Relaxed structures: amorphous B54Si46 oxynitride with 25% N

A learned potential made each cell by melting and quenching, and DFT then relaxed it at 0 K.

A cell of the glass, with its volume free (B21N15O45Si18), relaxed in r2SCAN+rVV10:
99
Lattice="10.7798 0 0 0 10.7798 0 0 0 10.7798" pbc="T T T"
O 5.021 3.909 0.193
Si 3.39 4.042 0.419
O 3.312 10.756 0.56
O 1.245 8.829 0.669
O 7.246 2.68 1.139
Si 6.094 3.806 1.37
Si 10.646 1.509 1.497
N 0.417 3.132 1.504
O 6.897 5.209 1.621
B 1.685 8.121 1.733
O 3.3 4.478 1.971
Si 3.555 10.116 2.02
O 9.187 1.277 2.108
O 5.338 6.893 2.082
N 3.026 8.469 2.15
O 0.85 7.193 2.329
O 5.142 10.053 2.278
O 0.81 0.522 2.363
B 6.513 6.257 2.392
Si 7.831 2.018 2.508
O 5.395 3.356 2.792
B 0.634 3.586 2.847
B 2.707 5.089 2.995
Si 4.105 7.445 2.981
O 6.919 0.869 3.138
O 7.371 9.108 3.24
O 2.897 0.162 3.287
Si 6.258 10.238 3.434
B 1.607 0.608 3.479
N 1.515 4.537 3.496
B 8.045 7.96 3.454
O 9.397 8.075 3.456
O 3.258 6.215 3.585
N 7.339 6.671 3.553
O 7.755 3.138 3.721
Si 0.053 7.419 3.734
N 10.527 3.198 4.032
Si 6.207 3.421 4.2
O 4.791 8.245 4.223
O 0.982 8.526 4.485
N 1.048 1.103 4.726
B 10.587 1.935 4.713
O 10.538 6.104 4.655
Si 0.413 4.61 4.803
B 6.842 6.201 4.799
N 6.012 4.974 4.911
B 4.54 9.33 5.043
N 5.566 10.351 5.026
O 5.658 2.341 5.272
O 9.547 1.493 5.476
O 3.535 4.646 5.724
B 4.815 5.233 5.653
O 3.352 9.338 5.708
Si 1.875 8.658 5.826
O 6.97 7.02 5.939
Si 5.961 0.937 6.039
O 2.039 7.113 6.298
Si 1.459 0.708 6.353
O 0.664 4.427 6.43
O 7.516 0.994 6.508
N 4.724 6.393 6.509
O 3.012 1.049 6.649
B 8.735 1.584 6.557
Si 3.094 5.945 6.705
B 5.861 7.204 6.735
N 1.091 9.841 6.781
O 5.17 0.802 7.452
O 0.617 1.543 7.459
B 3.831 0.669 7.681
O 9.181 2.275 7.695
O 5.817 8.146 7.735
Si 0.876 4.696 8.039
B 0.307 9.755 8.004
O 9.686 9.825 8.038
B 10.503 2.379 8.058
N 2.436 5.396 8.194
O 10.505 5.999 8.326
B 9.591 6.785 8.644
O 3.206 8.496 8.728
N 3.328 0.11 8.929
B 2.517 9.667 8.94
N 0.279 3.422 8.99
O 8.699 7.626 8.975
Si 4.748 7.973 8.972
O 4.453 6.417 9.245
N 1.058 9.551 9.192
Si 8.858 9.319 9.344
B 3.215 5.787 9.354
O 7.474 10.008 9.674
B 6.13 10.017 10.023
B 4.022 0.252 10.199
O 5.426 0.374 10.234
O 5.476 8.797 10.152
Si 1.006 2.784 10.537
N 2.633 2.777 10.501
B 0.456 9.245 10.457
O 2.792 5.481 10.589
O 9.855 9.276 10.612
O 0.128 1.334 10.665

A cell of the glass, with its volume free (B21N15O45Si18), relaxed in r2SCAN+rVV10:
99
Lattice="10.6786 0 0 0 10.6786 0 0 0 10.6786" pbc="T T T"
B 9.831 4.155 0.094
B 8.545 0.106 0.207
O 4.174 5.4 0.357
B 8.456 6.329 0.44
O 1.255 0.542 0.587
B 2.624 0.57 0.712
N 7.872 7.459 0.656
O 1.895 7.208 0.988
O 5.955 2.06 1.096
O 8.475 0.724 1.439
N 9.638 3.463 1.366
O 3.126 1.092 1.848
B 1.339 8.003 1.925
O 3.102 3.723 1.966
Si 4.122 5.044 1.991
O 10.644 7.952 2.025
Si 8.83 2.144 2.141
O 5.657 4.443 2.231
Si 5.999 2.891 2.492
B 10.217 3.695 2.706
O 2.002 8.895 2.73
Si 3.286 2.376 2.798
O 0.043 4.909 3.06
N 3.634 6.09 3.119
N 7.483 2.572 3.152
B 10.096 7.759 3.237
O 4.807 2.278 3.393
N 9.894 2.518 3.533
O 4.94 8.47 3.477
O 8.951 8.348 3.605
B 5.465 9.456 4.067
O 2.432 2.326 4.174
B 0.213 5.595 4.233
O 0.073 6.961 4.192
Si 4.088 7.141 4.229
Si 2.095 9.205 4.331
Si 8.481 2.579 4.537
O 3.069 10.51 4.504
O 7.207 7.448 4.783
B 8.424 8.071 4.838
N 5.993 10.402 4.807
O 2.856 7.941 4.983
N 0.589 9.576 5.122
Si 2.896 1.254 5.297
B 5.359 0.683 5.423
O 8.188 1.23 5.42
O 0.404 4.989 5.424
O 5.074 6.785 5.511
O 8.271 3.807 5.598
B 6.277 7.351 5.796
B 0.542 0.104 5.884
N 4.513 1.583 6
N 9.121 8.367 6.078
B 10.565 8.644 6.069
N 1.642 0.986 6.328
B 4.798 2.923 6.559
O 3.684 3.709 6.672
N 10.252 0.519 6.898
O 6.041 3.337 6.904
Si 8.61 0.865 6.959
Si 0.701 5.072 7.001
O 6.582 7.919 6.993
Si 7.633 3.635 7.103
O 0.696 8.19 7.082
O 2.245 5.514 7.21
B 0.755 1.208 7.416
B 3.405 4.836 7.427
Si 8.021 8.589 7.42
O 7.81 10.23 7.52
O 0.549 3.559 7.556
O 8.294 2.276 7.766
O 7.926 5.011 7.909
O 10.317 5.948 7.855
O 3.013 9.282 8.178
O 4.232 5.208 8.45
Si 1.555 8.551 8.385
Si 8.942 6.041 8.707
N 0.918 1.621 8.783
B 0.508 2.984 8.81
N 8.416 7.742 8.881
O 5.48 9.614 9.152
O 1.808 7.256 9.329
O 0.689 9.605 9.26
O 6.339 1.104 9.48
Si 3.932 9.482 9.524
B 6.488 10.399 9.667
Si 4.664 4.47 9.814
Si 0.452 0.398 9.869
O 4.14 2.871 9.879
O 0.06 3.651 9.898
O 6.243 3.907 9.874
O 9.551 0.54 10.081
Si 5.69 2.365 10.225
B 7.94 8.327 10.216
N 7.595 9.804 10.345
O 3.458 0.088 10.409
N 9.126 5.382 10.372
B 2.516 7.489 10.497
O 3.689 8.188 10.473

A cell of the glass, with its volume free (B21N15O45Si18), relaxed in r2SCAN+rVV10:
99
Lattice="11.0306 0 0 0 11.0306 0 0 0 11.0306" pbc="T T T"
O 6.812 9.886 0.153
B 1.96 5.759 0.29
O 2.307 10.305 0.845
Si 5.95 6.981 1.027
Si 7.337 3.296 1.104
O 7.556 6.707 1.074
O 5.761 3.776 1.153
B 6.453 9.54 1.418
O 1.798 5.749 1.661
O 5.703 8.44 1.683
N 7.517 1.807 1.774
B 4.858 4.57 1.802
O 5.069 5.931 1.889
O 8.212 4.353 1.976
B 7.198 0.66 2.167
Si 8.289 5.912 2.285
O 3.718 4.076 2.419
O 9.829 6.366 2.503
N 6.833 10.399 2.514
Si 2.45 4.959 2.962
O 0.649 8.075 3.292
O 7.484 6.336 3.641
B 1.007 2.619 3.712
N 1.198 3.98 3.705
Si 10.475 7.13 3.772
B 1.71 8.803 3.808
O 1.657 10.145 3.778
B 6.708 10.1 3.922
N 0.571 1.479 4.031
O 2.922 5.861 4.222
O 2.744 8.19 4.435
O 6.668 8.838 4.396
N 9.278 8.053 4.605
Si 0.709 0.011 4.736
Si 7.637 7.577 4.678
O 6.718 0.161 4.755
O 10.258 10.294 4.827
O 9.664 3.911 4.899
O 0.089 6.096 4.866
Si 0.152 4.489 5.035
B 2.701 6.955 5.012
B 10.035 9.069 5.341
B 5.756 0.712 5.511
O 4.438 0.272 5.679
O 7.641 3.172 5.847
B 8.681 4.052 5.85
O 7.164 7.017 6.115
O 1.287 11.016 6.254
O 2.394 6.838 6.355
N 5.802 1.76 6.512
O 0.674 3.938 6.472
O 10.77 8.672 6.453
B 4.477 1.174 6.766
O 8.799 5.086 6.765
B 6.869 2.644 6.864
Si 8.064 6.413 7.324
B 1.813 7.7 7.259
B 1.279 10.25 7.383
B 10.521 7.749 7.486
N 2.261 9.079 7.47
O 3.44 1.4 7.593
N 9.143 7.602 7.908
Si 0.963 3.941 8.064
N 0.643 7.18 8.075
O 7.204 2.939 8.157
N 4.941 7.982 8.164
B 5.797 9.159 8.223
O 2.363 4.74 8.256
O 4.908 10.257 8.255
Si 3.655 9.14 8.452
N 7.18 9.276 8.541
N 0.463 10.718 8.49
O 7.087 6.207 8.577
B 8.529 8.679 8.639
O 9.655 2.141 8.744
O 4.765 5.314 8.668
N 1.264 2.399 8.832
O 10.979 4.935 8.877
Si 2.934 1.884 9.041
Si 5.592 6.641 8.967
Si 11.017 1.284 9.098
B 0.573 6.155 9.156
Si 8.115 2.321 9.325
Si 3.534 4.611 9.353
O 3.878 3.071 9.568
O 7.582 0.834 9.682
N 9.182 9.492 9.682
Si 10.759 10.049 9.928
Si 7.656 10.285 9.869
N 3.14 9.332 10.087
O 3.179 0.821 10.219
O 1.072 6.325 10.433
O 5.499 6.963 10.537
O 10.683 0.56 10.562
O 7.926 3.284 10.607
O 0.648 8.971 10.723
O 3.113 5.217 10.799
B 3.08 10.631 10.75
B 1.946 9.305 10.95

A cell of the glass, with its volume free (B21N15O45Si18), relaxed in r2SCAN+rVV10:
99
Lattice="10.7494 0 0 0 10.7494 0 0 0 10.7494" pbc="T T T"
B 3.708 8.163 0.135
O 7.105 9.831 0.089
O 5.033 1.954 0.212
O 9.232 5.163 0.239
O 7.327 3.302 0.368
O 1.255 2.237 0.713
N 5.876 6.136 0.853
O 9.706 2.578 0.98
Si 8.687 3.844 1.046
Si 6.328 2.275 1.14
O 0.83 5.117 1.285
B 7.418 10.381 1.289
N 3.362 8.435 1.498
O 7.133 0.941 1.566
B 0.175 2.341 1.566
B 6.466 6.406 1.943
O 1.116 9.189 2.105
B 2.504 9.454 2.068
O 3.178 6.043 2.227
O 8.025 9.574 2.218
B 3.624 7.338 2.419
O 5.959 3.151 2.478
Si 1.69 5.572 2.55
O 8.534 4.211 2.608
O 2.882 10.554 2.736
B 0.457 8.322 2.867
N 0.367 2.289 2.996
O 7.045 6.695 3.078
O 1.012 6.975 3.24
O 4.995 1.23 3.315
B 1.605 2.961 3.43
B 5.409 2.524 3.547
O 1.65 4.339 3.572
O 4.23 7.659 3.578
O 2.725 2.288 3.727
N 10.054 8.431 3.68
Si 8.758 9.586 3.665
Si 3.492 0.861 3.772
O 9.236 0.38 3.886
Si 8.784 4.465 4.178
Si 10.167 1.644 4.284
O 9.824 5.684 4.314
B 6.889 6.348 4.432
Si 10.593 7.044 4.667
O 5.292 3.075 4.779
O 7.41 5.151 4.828
O 4.442 5.319 4.821
O 7.765 9.072 4.822
N 9.267 2.991 4.967
Si 4.468 6.941 5.036
O 3.62 0.383 5.286
O 0.524 1.041 5.347
N 6.158 7.273 5.305
B 6.615 8.652 5.446
B 4.974 4.22 5.451
O 3.319 7.549 5.943
N 0.564 7.206 6.079
O 5.91 9.543 6.188
N 1.772 9.794 6.178
B 0.618 10.652 6.151
B 3.101 10.373 6.279
B 9.141 3.091 6.41
Si 1.855 8.073 6.585
O 5.17 4.247 6.791
O 9.064 4.355 6.932
O 10.337 10.431 7.047
O 9.068 2.002 7.219
B 5.342 10.003 7.347
N 3.903 10.135 7.458
B 5.865 3.516 7.727
B 8.057 4.825 7.734
Si 9.696 0.793 8.054
O 7.087 3.942 8.12
O 8.129 6.12 8.113
O 5.337 2.385 8.325
N 2.262 8.043 8.25
O 6.115 10.296 8.423
O 2.397 5.259 8.51
B 7.244 7.004 8.681
O 7.74 8.271 8.819
Si 3.112 9.432 8.832
O 8.622 0.041 8.971
N 0.266 1.361 9.043
O 5.968 6.663 9.01
B 3.133 4.3 9.115
Si 2.194 6.706 9.248
N 2.765 2.873 9.296
Si 7.384 9.78 9.258
B 1.068 0.299 9.36
Si 4.467 2.73 9.661
O 0.34 3.994 9.676
N 4.458 4.448 9.704
N 1.984 10.265 9.75
Si 1.173 2.625 9.851
O 0.683 6.611 9.941
O 4.205 9.101 10.013
Si 5.016 5.992 10.169
N 3.514 6.826 10.336
Si 0.061 5.286 10.604

A cell of the glass, with its volume free (B21N15O45Si18), relaxed in r2SCAN+rVV10:
99
Lattice="10.8591 0 0 0 10.8591 0 0 0 10.8591" pbc="T T T"
O 7.301 7.493 0.131
N 2.115 8.61 0.291
Si 0.524 9.321 0.305
N 1.603 1.557 0.404
O 4.113 1.657 0.37
N 10.411 7.916 0.36
Si 9.466 2.776 0.509
N 7.817 2.115 0.737
B 2.944 1.136 0.859
B 0.48 0.903 1.118
Si 8.562 0.553 1.196
N 10.056 1.421 1.329
O 9.573 4.163 1.276
B 6.688 7.411 1.353
Si 0.022 5.13 1.525
B 6.799 2.533 1.581
O 5.851 6.329 1.586
O 3.297 6.897 1.555
B 2.532 8.034 1.555
N 0.609 10.403 1.597
B 9.944 7.666 1.725
O 3.137 0.191 1.831
N 1.405 4.364 2.048
O 6.892 8.348 2.302
O 9.266 8.679 2.316
N 5.847 2.782 2.399
B 2.609 4.527 2.441
N 10.385 6.506 2.401
O 7.841 10.592 2.361
Si 4.493 6.281 2.462
B 8.011 9.18 2.629
Si 1.927 10.297 2.638
N 2.117 8.608 2.809
N 3.91 4.72 2.917
Si 4.767 3.316 3.544
O 4.743 7.213 3.766
B 10.499 6.349 3.88
O 1.74 0.295 3.994
O 3.532 2.305 3.962
B 1.973 7.93 4.092
O 10.381 4.916 4.158
O 8.016 9.067 4.304
N 1.043 6.922 4.488
B 4.386 8.238 4.57
Si 2.228 1.677 4.698
O 0.986 2.71 4.73
O 9.454 7.032 4.678
O 5.603 3.742 4.884
B 8.458 7.802 4.945
N 3.02 8.376 5.037
O 5.328 9.125 5.046
Si 0.181 3.99 5.273
Si 6.85 9.129 5.522
B 1.324 6.283 5.719
B 6.212 3.107 5.935
O 1.288 4.981 6.029
O 7.533 7.7 6.004
O 2.545 1.267 6.219
O 7.524 3.327 6.233
O 9.882 3.532 6.313
O 7.094 10.309 6.568
O 5.479 2.196 6.655
B 8.632 3.988 6.655
Si 2.821 8.414 6.69
O 1.656 7.156 6.91
O 4.191 7.81 7.302
O 2.188 9.713 7.391
O 8.447 5.071 7.492
Si 2.517 0.458 7.601
O 10.5 6.283 7.66
B 9.171 6.106 7.985
O 4.054 0.448 8.116
Si 5.225 1.587 8.133
B 0.779 6.89 8.058
Si 7.373 10.399 8.173
O 3.715 5.362 8.268
O 8.988 10.513 8.396
Si 4.442 6.789 8.539
O 1.448 1.156 8.588
O 6.558 0.835 8.694
O 8.616 7.022 8.822
O 5.99 6.585 8.857
O 6.862 9.027 8.865
N 4.688 2.848 9.128
O 1.929 3.579 9.141
Si 3.473 4.081 9.208
N 1.165 7.286 9.332
Si 7.196 7.534 9.397
B 9.529 10.381 9.647
Si 1.113 2.283 9.742
O 3.666 7.497 9.752
O 0.005 10.139 9.828
O 10.377 2.712 9.955
B 2.372 7.8 10.004
B 4.343 2.789 10.546
B 0.228 6.913 10.465
O 8.67 10.475 10.72
O 3.823 4.066 10.843
O 0.269 5.619 10.815
